Relaxed point defects in ZrC (Fm-3m)

Each is one defect in a periodic cell, named by the atoms that it adds and removes. Nearby atoms may have rearranged, and its site needn't be the most stable one. Unless it was free, the lattice is the bulk crystal's, which may come from another functional.

Pt in place of one C atom (C26PtZr27), relaxed in r2SCAN:
54
Lattice="7.0672 0 -7.0672 -7.0672 -7.0672 0 0 7.0672 -7.0672" pbc="T T T"
C -0.012 -0.012 -11.779
Pt 2.356 2.356 -11.779
C 4.724 4.724 -11.779
Zr 7.063 4.715 -11.779
Zr 4.715 7.063 -11.779
Zr -2.354 -2.354 -9.422
C 0 -2.356 -9.423
Zr 2.356 -2.352 -9.419
C -2.356 0 -9.423
Zr -0.001 -0.001 -9.422
C 2.356 -0.012 -9.411
Zr -2.352 2.356 -9.419
C -0.012 2.356 -9.411
C 4.724 2.356 -9.411
Zr 7.063 2.356 -9.419
C 2.356 4.724 -9.411
Zr 2.356 7.063 -9.419
Zr 2.356 2.356 -9.231
C -0.012 -4.711 -7.08
C -2.356 -2.356 -7.067
Zr -0.001 -2.354 -7.069
C 2.356 -2.343 -7.08
C -4.711 -0.012 -7.08
Zr -2.354 -0.001 -7.069
C 0 0 -7.067
Zr 2.356 -0.004 -7.071
C 4.711 0 -7.067
C -2.343 2.356 -7.08
Zr -0.004 2.356 -7.071
C 2.356 2.356 -7.05
Zr 4.715 2.356 -7.071
C 0 4.711 -7.067
Zr 2.356 4.715 -7.071
C -2.373 -4.711 -4.711
Zr -0.192 -4.711 -4.711
C -4.711 -2.373 -4.711
Zr -2.352 -2.352 -4.711
C -0.012 -2.343 -4.711
Zr 2.356 -2.164 -4.711
Zr -4.711 -0.192 -4.711
C -2.343 -0.012 -4.711
Zr -0.004 -0.004 -4.711
C 2.356 0.017 -4.711
Zr -2.164 2.356 -4.711
C 0.017 2.356 -4.711
Zr 2.356 2.356 -4.711
C -4.711 -4.711 -2.373
C -2.356 -2.356 -2.356
Zr -0.001 -2.354 -2.354
Zr -2.354 -0.001 -2.354
C 0 0 -2.356
Zr -4.711 -4.711 -0.192
Zr -2.354 -2.354 -0.001
Zr -0.001 -0.001 -0.001
